Relaxed structures: I-42d CuAlSe2(101) on I-42d AgGaS2(101)

1 cell of CuAlSe2(101) on 1 of AgGaS2(101), with [010] along [010]; the film is strained by +2.9% and −4.4% in the plane and +0.3% along its normal. The learned potential PET-MAD placed the film on the substrate, for up to three pairs of terminations. DFT then relaxed up to 6 Å on each side of the interface, with the rest of the substrate held and the rest of the film rigid, and the same atoms of each slab alone.

The interface (10 Ag, 10 Al, 10 Cu, 10 Ga, 20 S and 20 Se atoms), relaxed in r2SCAN+rVV10:
80
Lattice="5.7346 0 0 2.8673 5.9002 0 0 0 64" pbc="T T F"
S 6.604 5.686 7.617
Ag 2.686 4.28 8.077
Ag 5.454 1.109 8.861
S 4.417 3.369 9.39
Ga 5.815 5.209 9.654
S 1.679 1.091 10.381
Ga 2.863 2.936 11.034
S 7.161 4.65 11.451
Ag 5.754 0.664 12.255
S 4.084 2.476 12.898
Ag 5.735 4.3 13.525
S 1.434 0.329 14.341
Ga 2.867 2.046 14.778
S 7.386 3.87 15.404
Ga 2.867 5.693 16.031
S 4.301 1.511 16.467
Ag 5.735 3.44 17.284
S 4.084 5.263 17.91
Ag 2.867 1.186 18.537
S 7.168 3.115 19.353
Ga 2.867 4.833 19.79
S 4.518 0.756 20.416
Ga 5.735 2.58 21.043
S 4.301 4.298 21.479
Ag 2.867 0.326 22.296
S 1.216 2.15 22.922
Ag 2.867 3.973 23.549
S 4.301 0.002 24.365
Ga 5.735 1.72 24.802
S 4.518 3.543 25.428
Ga 5.735 5.367 26.055
S 1.43 1.181 26.485
Ag 2.813 3.151 27.265
S 6.938 4.97 27.949
Ag 5.756 0.873 28.57
S 4.294 2.807 29.305
Ga 5.734 4.496 29.834
S 1.601 0.39 30.478
Ga 2.897 2.218 31.01
S 7.23 3.977 31.529
Cu 2.908 5.696 32.043
Se 4.391 1.642 32.802
Cu 5.925 3.463 33.306
Se 4.365 5.201 33.99
Al 2.959 1.077 34.637
Se 1.525 2.888 35.243
Al 2.972 4.679 35.87
Se 4.385 0.567 36.492
Cu 5.852 2.371 37.127
Se 4.358 4.155 37.748
Cu 3.001 0.021 38.37
Se 1.511 1.796 39.008
Al 2.975 3.573 39.612
Se 7.269 5.359 40.244
Al 5.843 1.246 40.874
Se 4.378 3.022 41.479
Cu 5.869 4.796 42.117
Se 1.491 0.663 42.739
Cu 3.001 2.429 43.362
Se 7.246 4.204 43.999
Al 0.108 0.08 44.603
Se 4.401 1.867 45.235
Al 5.843 3.654 45.865
Se 4.378 5.429 46.47
Cu 3.001 1.304 47.108
Se 7.226 3.07 47.73
Cu 3.001 4.836 48.353
Se 4.379 0.711 48.99
Al 5.843 2.487 49.595
Se 4.401 4.274 50.226
Al 2.975 0.161 50.856
Se 1.546 1.971 51.438
Cu 2.982 3.768 52.196
Se 7.242 5.592 52.716
Cu 6.026 1.367 53.394
Se 4.529 3.209 53.928
Al 5.866 5.115 54.647
Al 2.559 2.92 55.16
Se 1.49 0.871 55.399
Se 7.32 4.579 56.398

The strained slab of I-42d CuAlSe2(101) alone (10 Al, 10 Cu and 20 Se atoms), relaxed in r2SCAN+rVV10:
40
Lattice="5.7346 0 0 2.8673 5.9002 0 0 0 38.4" pbc="T T F"
Se 4.012 1.674 7.213
Cu 5.703 0.408 7.934
Cu 5.503 2.9 8.549
Se 4.508 5.109 8.869
Al 3.082 1.109 9.302
Se 1.585 2.858 10.037
Al 2.965 4.716 10.673
Se 4.378 0.594 11.28
Cu 5.868 2.382 11.899
Se 4.358 4.158 12.536
Cu 3.001 0.023 13.159
Se 1.511 1.798 13.796
Al 2.975 3.575 14.401
Se 7.268 5.362 15.032
Al 5.842 1.248 15.663
Se 4.378 3.024 16.268
Cu 5.868 4.799 16.905
Se 1.491 0.665 17.527
Cu 3.001 2.431 18.151
Se 7.246 4.206 18.788
Al 0.108 0.082 19.392
Se 4.401 1.869 20.024
Al 5.842 3.656 20.654
Se 4.378 5.431 21.259
Cu 3.001 1.306 21.897
Se 7.225 3.072 22.519
Cu 3.001 4.838 23.142
Se 4.378 0.713 23.779
Al 5.842 2.489 24.384
Se 4.401 4.276 25.015
Al 2.975 0.163 25.645
Se 1.546 1.974 26.227
Cu 2.981 3.77 26.985
Se 7.242 5.595 27.505
Cu 6.025 1.369 28.183
Se 4.528 3.211 28.717
Al 5.866 5.117 29.436
Al 2.559 2.922 29.949
Se 1.489 0.873 30.188
Se 7.32 4.581 31.187

The interface (10 Ag, 10 Al, 10 Cu, 10 Ga, 20 S and 20 Se atoms), relaxed in r2SCAN+rVV10:
80
Lattice="5.7346 0 0 2.8673 5.9002 0 0 0 64" pbc="T T F"
S 4.384 3.413 7.505
S 1.589 1.16 8.301
Ga 5.394 5.062 8.516
Ga 2.873 2.864 9.071
S 7.289 4.713 9.631
Ag 5.861 0.816 10.34
S 4.058 2.475 11.01
Ag 5.728 4.291 11.604
S 1.434 0.329 12.458
Ga 2.867 2.046 12.895
S 7.386 3.87 13.521
Ga 2.867 5.693 14.148
S 4.301 1.511 14.584
Ag 5.735 3.44 15.4
S 4.084 5.263 16.027
Ag 2.867 1.186 16.654
S 7.168 3.115 17.47
Ga 2.867 4.833 17.906
S 4.518 0.756 18.533
Ga 5.735 2.58 19.159
S 4.301 4.298 19.596
Ag 2.867 0.326 20.412
S 1.216 2.15 21.039
Ag 2.867 3.973 21.665
S 4.301 0.002 22.482
Ga 5.735 1.72 22.918
S 4.518 3.543 23.545
Ga 5.735 5.367 24.171
S 1.434 1.184 24.608
Ag 2.867 3.113 25.424
S 6.951 4.937 26.051
Ag 5.713 0.878 26.669
S 4.296 2.806 27.509
Ga 5.718 4.532 27.924
S 1.649 0.467 28.543
Ga 2.855 2.284 29.197
S 7.179 4.026 29.588
Ag 5.661 0.127 30.375
S 4.011 1.886 31.12
Ag 5.806 3.602 31.615
Se 4.274 5.577 32.511
Al 2.871 1.458 33.032
Se 7.237 3.25 33.776
Al 2.897 5.08 34.371
Se 4.303 0.982 34.903
Cu 5.759 2.758 35.616
Se 4.303 4.569 36.232
Cu 2.936 0.465 36.818
Se 1.442 2.235 37.485
Al 2.892 4.039 38.084
Se 7.185 5.826 38.716
Al 5.759 1.713 39.346
Se 4.295 3.489 39.951
Cu 5.785 5.263 40.589
Se 1.407 1.129 41.211
Cu 2.918 2.895 41.834
Se 7.162 4.671 42.471
Al 5.759 0.547 43.075
Se 4.318 2.333 43.707
Al 5.759 4.12 44.337
Se 4.295 5.896 44.942
Cu 2.917 1.771 45.58
Se 7.142 3.537 46.202
Cu 2.918 5.303 46.825
Se 4.295 1.178 47.462
Al 5.759 2.954 48.067
Se 4.318 4.741 48.698
Al 2.892 0.628 49.328
Se 1.427 2.403 49.933
Cu 2.917 4.178 50.571
Se 4.275 0.044 51.193
Cu 5.788 1.812 51.828
Se 4.299 3.6 52.442
Al 5.745 5.38 53.056
Se 1.505 1.337 53.689
Al 2.996 3.094 54.423
Se 7.301 5.005 54.844
Cu 5.398 1.319 55.168
Cu 5.614 3.798 55.729
Se 3.932 2.547 56.513

The strained slab of I-42d CuAlSe2(101) alone (10 Al, 10 Cu and 20 Se atoms), relaxed in r2SCAN+rVV10:
40
Lattice="5.7346 0 0 2.8673 5.9002 0 0 0 38.4" pbc="T T F"
Se 4.362 5.536 7.196
Se 7.139 3.333 8.222
Al 2.474 1.282 8.453
Al 2.92 4.99 8.953
Se 4.453 0.997 9.669
Cu 5.921 2.849 10.223
Se 4.29 4.53 10.888
Cu 2.922 0.445 11.414
Se 1.461 2.233 12.164
Al 2.89 4.046 12.756
Se 7.184 5.833 13.388
Al 5.758 1.72 14.018
Se 4.293 3.496 14.623
Cu 5.784 5.271 15.261
Se 1.406 1.137 15.883
Cu 2.916 2.903 16.506
Se 7.161 4.678 17.143
Al 5.758 0.554 17.747
Se 4.316 2.341 18.379
Al 5.758 4.128 19.009
Se 1.426 0.003 19.614
Cu 2.916 1.778 20.252
Se 7.141 3.544 20.874
Cu 2.916 5.31 21.497
Se 4.294 1.185 22.134
Al 5.758 2.961 22.738
Se 4.316 4.748 23.37
Al 2.89 0.635 24
Se 1.426 2.41 24.605
Cu 2.916 4.185 25.243
Se 4.273 0.051 25.865
Cu 5.787 1.82 26.5
Se 4.297 3.607 27.114
Al 5.744 5.387 27.728
Se 1.504 1.344 28.361
Al 2.995 3.101 29.095
Se 7.3 5.012 29.516
Cu 5.396 1.326 29.84
Cu 5.612 3.805 30.401
Se 3.931 2.554 31.185

The interface (10 Ag, 10 Al, 10 Cu, 10 Ga, 20 S and 20 Se atoms), relaxed in r2SCAN+rVV10:
80
Lattice="5.7346 0 0 2.8673 5.9002 0 0 0 64" pbc="T T F"
S 6.604 5.686 7.464
Ag 2.686 4.28 7.924
Ag 5.454 1.109 8.708
S 4.417 3.369 9.238
Ga 5.815 5.209 9.502
S 1.679 1.091 10.229
Ga 2.863 2.936 10.882
S 7.161 4.65 11.298
Ag 5.754 0.664 12.103
S 4.084 2.476 12.745
Ag 5.735 4.3 13.372
S 1.434 0.329 14.188
Ga 2.867 2.046 14.625
S 7.386 3.87 15.252
Ga 2.867 5.693 15.878
S 4.301 1.511 16.315
Ag 5.735 3.44 17.131
S 4.084 5.263 17.757
Ag 2.867 1.186 18.384
S 7.168 3.115 19.2
Ga 2.867 4.833 19.637
S 4.518 0.756 20.263
Ga 5.735 2.58 20.89
S 4.301 4.298 21.326
Ag 2.867 0.326 22.143
S 1.216 2.15 22.769
Ag 2.867 3.973 23.396
S 4.301 0.002 24.212
Ga 5.735 1.72 24.649
S 4.518 3.543 25.275
Ga 5.735 5.367 25.902
S 1.406 1.159 26.34
Ag 2.771 3.14 27.064
S 6.949 4.982 27.799
Ag 5.757 0.908 28.473
S 4.249 2.847 29.12
Ga 5.678 4.547 29.644
S 1.598 0.407 30.343
Ga 2.895 2.185 30.817
S 7.17 3.937 31.357
Se 4.428 1.497 32.586
Al 5.834 3.394 33.16
Se 4.371 5.166 33.683
Al 2.919 0.998 34.427
Se 1.512 2.836 35.003
Cu 3.037 4.622 35.593
Se 4.378 0.495 36.251
Cu 5.847 2.293 36.882
Se 4.38 4.085 37.516
Al 5.841 5.877 38.121
Se 1.532 1.763 38.752
Al 2.974 3.551 39.382
Se 7.244 5.326 39.987
Cu 5.867 1.2 40.625
Se 4.357 2.967 41.247
Cu 5.867 4.733 41.87
Se 1.51 0.608 42.507
Al 2.974 2.384 43.112
Se 7.267 4.171 43.743
Al 0.106 0.058 44.373
Se 4.377 1.833 44.978
Cu 5.867 3.608 45.616
Se 4.357 5.374 46.238
Cu 3 1.24 46.861
Se 1.51 3.015 47.498
Al 2.974 4.791 48.103
Se 4.4 0.678 48.734
Al 5.841 2.465 49.364
Se 4.377 4.24 49.97
Cu 2.999 0.115 50.607
Se 1.489 1.881 51.229
Cu 3.003 3.65 51.864
Se 7.248 5.438 52.479
Al 5.827 1.317 53.092
Se 4.454 3.174 53.725
Al 5.945 4.932 54.46
Se 1.648 0.942 54.881
Cu 2.612 3.156 55.204
Cu 2.828 5.636 55.765
Se 6.881 4.384 56.55
